Relaxed structures: Cmcm La3TaO7(100) on Cmc21 SrBi2Ta2O9(100)

1 cell of La3TaO7(100) on 2 of SrBi2Ta2O9(100), with [001] along [01-1]; the film is strained by +3.8% and +0.8% in the plane and −1.7% along its normal. The learned potential PET-MAD placed the film on the substrate, for up to three pairs of terminations. DFT then relaxed up to 6 Å on each side of the interface, with the rest of the substrate held and the rest of the film rigid, and the same atoms of each slab alone.

The strained slab of Cmcm La3TaO7(100) alone (24 La, 56 O and 8 Ta atoms), relaxed in r2SCAN+rVV10:
88
Lattice="5.518 5.5331 0 -5.518 5.5331 0 0 0 34.56" pbc="T T F"
La 0.284 2.708 6.839
La 1.202 7.316 6.839
O -0.024 5.394 7.346
O 3.882 7.012 7.344
O -4.037 6.547 7.374
O -0.488 8.517 7.372
O -3.314 3.43 8.116
O 1.928 3.714 8.113
La -2.146 7.366 8.744
La 0.328 10.416 8.739
O -0.463 3.192 9.13
O 1.685 6.569 9.132
Ta -2.148 2.192 9.161
Ta 0.689 4.88 9.16
O -0.742 5.789 10.163
O 4.277 6.288 10.159
O -3.71 6.266 10.334
O -0.764 8.848 10.332
O -2.751 3.029 10.765
O 1.528 4.266 10.759
La 0.382 2.234 11.531
La 0.732 7.419 11.531
La 3.558 4.619 11.97
La -2.407 5.069 11.973
O -0.922 3.575 13.039
O 2.07 6.107 13.038
O -0.273 0.49 13.108
O 2.15 2.924 13.11
O -1.006 6.769 13.107
O 1.413 9.202 13.105
La 0.577 4.839 14.479
O -3.243 5.906 14.479
Ta -2.184 7.612 14.48
La 3.335 7.607 14.479
O -1.126 9.311 14.481
Ta 0.575 10.379 14.478
O -0.271 0.492 15.85
O 2.151 2.924 15.849
O -1.007 6.764 15.85
O -0.923 3.576 15.919
O 2.068 6.108 15.917
O 1.414 9.202 15.853
La 3.558 4.621 16.988
La -2.407 5.069 16.985
La 0.352 2.302 17.462
La 0.799 7.386 17.459
O -3.681 6.341 18.528
O -0.689 8.874 18.527
O -3.032 3.257 18.597
O 1.753 4.003 18.595
O -0.609 5.691 18.599
O 4.172 6.435 18.594
O -0.484 3.139 19.968
Ta 0.575 4.845 19.969
O 1.633 6.545 19.97
La -2.183 7.605 19.968
Ta 3.333 7.612 19.967
La 0.576 10.373 19.968
O -3.03 3.258 21.339
O 1.752 3.998 21.339
O -0.608 5.691 21.338
O 4.173 6.435 21.342
O -3.682 6.343 21.408
O -0.691 8.875 21.406
La 0.352 2.303 22.474
La 0.799 7.387 22.477
La 3.5 4.635 22.931
La -2.35 5.011 22.922
O -1.278 7.131 23.654
O -0.397 0.581 24.046
O 1.27 9.281 23.998
O -0.935 3.541 24.058
O 2.013 6.109 24.097
O 1.985 3.05 24.287
Ta -4.941 4.955 25.324
O -3.269 5.963 25.261
Ta -2.104 7.663 25.296
O -1.149 9.372 25.406
La 3.476 7.45 25.628
La 0.66 4.681 25.67
O -0.874 6.449 26.268
O -0.409 0.563 26.686
O 1.239 9.586 26.932
O -1.188 3.732 26.982
O 2.355 5.674 27.03
O -2.797 8.081 27.127
La -2.467 5.346 27.529
La 3.925 4.436 27.718
